Relaxed structures: In0.25Al0.125Ga0.625As/Al0.4375Ga0.5625As0.75Sb0.25 on GaAs(001)

Each layer is strained to the substrate's lattice, and an alloy is one quasirandom cell.

A superlattice of the two layers (Al14As42Ga27In7Sb6), relaxed in r2SCAN:
96
Lattice="7.9917 0 0 0 7.9917 0 0 0 35.276" pbc="T T T"
Ga 0.017 4.03 0.643
In 7.987 7.949 0.732
In 3.993 0.047 0.849
Al 3.971 3.938 0.79
As 6.035 4.084 2.1
As 1.946 3.98 2.198
As 1.957 0.007 2.432
As 6.028 7.897 2.384
Al 1.944 2.05 3.744
In 6.057 2.074 3.745
Ga 1.976 5.932 3.722
Ga 6.028 5.912 3.731
As 4.001 5.877 5.096
As 3.904 2.109 5.163
As 0.007 5.962 5.206
As 0.102 2.002 5.325
Ga 3.985 4.007 6.642
In 3.99 7.974 6.635
Ga 0.017 4.01 6.677
Ga 0.016 7.956 6.684
As 2.009 4.012 8.068
As 5.99 3.998 8.053
As 1.921 7.982 8.199
As 6.08 7.988 8.182
Ga 6.013 2.047 9.537
Ga 1.986 2.053 9.529
Ga 1.989 5.946 9.528
Ga 6.012 5.946 9.535
As 3.994 2.1 10.931
As 0.021 5.883 10.943
As 3.985 5.897 10.906
As 0.01 2.116 10.967
Al 3.979 4.019 12.447
In 0.049 7.983 12.447
In 3.955 7.978 12.433
Ga 0.021 4.017 12.495
As 5.98 4.095 13.856
As 2.017 3.993 13.953
As 5.992 7.899 13.977
As 2.008 0.004 14.132
In 5.974 2.019 15.413
Ga 5.995 5.986 15.416
Al 2.012 2.035 15.462
Ga 2.002 5.955 15.461
As 0.075 2.004 16.92
As 4.021 5.986 16.872
As 7.971 5.987 16.864
As 3.916 2.003 16.979
Al 4.084 4.023 18.319
Al 7.913 3.997 18.276
Ga 0.009 7.991 18.314
Ga 3.985 7.961 18.354
As 6.012 0.006 19.753
Sb 1.982 4.015 19.822
As 6.018 3.986 19.788
As 1.976 7.991 19.783
Ga 5.996 1.984 21.225
Ga 6.074 6.005 21.178
Al 1.993 1.898 21.313
Ga 1.89 6.103 21.298
As 4.013 1.978 22.686
As 7.971 1.988 22.684
Sb 4.012 6.013 22.74
As 7.95 6.015 22.75
Ga 7.962 0.039 24.145
Al 7.98 3.968 24.131
Ga 4.016 0.113 24.228
Ga 4.001 3.884 24.206
As 1.976 0.065 25.582
As 6.01 0.068 25.599
As 1.974 3.929 25.59
As 6.01 3.942 25.607
Al 1.997 6 26.891
Ga 5.993 6.023 26.909
Al 1.984 1.99 27.111
Al 6.001 1.981 27.099
As 4.008 1.96 28.525
As 7.974 1.964 28.521
Sb 4.002 6.015 28.534
Sb 7.984 6.016 28.538
Al 4.109 3.878 30.002
Al 7.883 3.866 29.99
Ga 3.999 0.086 30.118
Ga 7.985 0.108 30.102
As 1.982 0.092 31.546
Sb 1.991 3.933 31.483
As 6.006 3.931 31.515
As 6.006 0.059 31.555
Ga 6.061 5.977 32.877
Ga 1.909 6.072 32.9
Al 2.006 1.944 33.14
Ga 5.994 2.015 33.052
Sb 3.98 5.935 34.411
As 7.988 5.935 34.374
As 4.016 2.069 34.517
As 7.976 2.055 34.491
